Relaxed surfaces of Fe3Ga (Pm-3m)

Miller indices refer to the conventional cell with roughly a = 3.7 Å. A slab's termination, or an adsorbate's site, needn't be the most stable one. Unless it was free, the lattice is the bulk crystal's, which may come from another functional.

A (111) slab with O added as an adsorbate (12 Fe, 4 Ga and 1 O atoms, net moment 28.5 μB), relaxed in RPBE with the first 8 atoms held:
17
Lattice="5.2206 0 0 2.6103 4.5212 0 0 0 20.5339" pbc="T T F"
Ga 5.221 3.014 5.555
Fe 1.281 0.739 5.899
Fe 3.94 0.739 5.899
Fe 2.61 3.043 5.899
Fe 5.221 1.523 7.933
Fe 3.929 3.76 7.933
Fe 6.512 3.76 7.933
Ga 2.61 1.507 7.995
Ga 0 0 10.053
Fe 2.61 0.005 10.094
Fe 1.31 2.258 10.094
Fe 3.911 2.258 10.094
Fe 1.33 0.768 12.206
Fe 3.891 0.768 12.206
Fe 2.61 2.986 12.206
Ga 5.221 3.014 12.251
O 0 0 13.308

A (111) slab with O added as an adsorbate (12 Fe, 4 Ga and 1 O atoms, net moment 28.4 μB), relaxed in RPBE with the first 8 atoms held:
17
Lattice="5.2206 0 0 2.6103 4.5212 0 0 0 20.5339" pbc="T T F"
Ga 5.221 3.014 5.555
Fe 1.281 0.739 5.899
Fe 3.94 0.739 5.899
Fe 2.61 3.043 5.899
Fe 5.221 1.523 7.933
Fe 3.929 3.76 7.933
Fe 6.512 3.76 7.933
Ga 2.61 1.507 7.995
Ga 0 0 10.047
Fe 3.924 2.265 10.078
Fe 6.518 2.265 10.078
Fe 5.221 4.512 10.078
Fe 1.275 0.736 12.178
Fe 3.945 0.736 12.178
Fe 2.61 3.048 12.178
Ga 5.221 3.014 12.254
O 2.611 1.507 13.266

A (111) slab (12 Fe and 4 Ga atoms, net moment 29.5 μB), relaxed in RPBE with the first 8 atoms held:
16
Lattice="5.2206 0 0 2.6103 4.5212 0 0 0 20.5339" pbc="T T F"
Ga 5.221 3.014 5.555
Fe 1.281 0.739 5.899
Fe 3.94 0.739 5.899
Fe 2.61 3.043 5.899
Fe 5.221 1.523 7.933
Fe 3.929 3.76 7.933
Fe 6.512 3.76 7.933
Ga 2.61 1.507 7.995
Ga 0 0 10.037
Fe 3.93 2.269 10.101
Fe 6.512 2.269 10.101
Fe 5.221 4.505 10.101
Fe 1.329 0.767 12.135
Fe 3.892 0.767 12.135
Fe 2.61 2.987 12.135
Ga 5.221 3.014 12.488
